Relaxed surfaces of PdAsS (P213)

Miller indices refer to the conventional cell with roughly a = 6.0 Å. A slab's termination, or an adsorbate's site, needn't be the most stable one. Unless it was free, the lattice is the bulk crystal's, which may come from another functional.

A (100) slab with H2O added as an adsorbate (As8H2OPd8S8), relaxed in r2SCAN+rVV10 with the first 16 atoms held:
27
Lattice="5.9666 0 0 0 5.9666 0 0 0 24.5727" pbc="T T F"
S 0.734 2.166 5.914
As 3.63 3.753 5.869
Pd 4.396 1.527 6.632
Pd 1.399 4.4 6.642
As 2.082 0.821 7.099
S 5.035 5.081 7.064
As 5.234 2.158 8.888
S 2.26 3.788 8.942
Pd 1.593 1.48 9.54
Pd 4.572 4.453 9.58
S 3.936 0.84 10.208
As 0.928 5.125 10.185
S 0.952 2.144 11.865
As 3.912 3.825 11.888
Pd 4.576 1.503 12.533
Pd 1.589 4.497 12.493
S 5.246 5.159 13.116
As 2.24 0.832 13.206
As 5.108 2.162 14.918
S 2.117 3.867 14.96
Pd 4.447 4.537 15.427
Pd 1.466 1.467 15.467
S 3.812 0.819 16.178
As 0.719 5.158 16.184
O 0.842 2.071 17.828
H 5.857 1.897 17.859
H 0.917 3.036 17.867

A (100) slab with H2O added as an adsorbate (As8H2OPd8S8), relaxed in r2SCAN+rVV10 with the first 16 atoms held:
27
Lattice="5.9666 0 0 0 5.9666 0 0 0 24.5727" pbc="T T F"
S 0.734 2.166 5.914
As 3.63 3.753 5.869
Pd 4.396 1.527 6.632
Pd 1.399 4.4 6.642
As 2.082 0.821 7.099
S 5.035 5.081 7.064
As 5.234 2.158 8.888
S 2.26 3.788 8.942
Pd 1.593 1.48 9.54
Pd 4.572 4.453 9.58
S 3.936 0.84 10.208
As 0.928 5.125 10.185
S 0.952 2.144 11.865
As 3.912 3.825 11.888
Pd 4.576 1.503 12.533
Pd 1.589 4.497 12.493
S 5.245 5.159 13.117
As 2.239 0.83 13.202
As 5.107 2.163 14.919
S 2.118 3.87 14.967
Pd 4.448 4.536 15.431
Pd 1.462 1.467 15.456
S 3.809 0.818 16.182
As 0.719 5.155 16.183
H 5.827 1.892 17.831
O 0.81 2.083 17.86
H 1.194 1.346 18.349
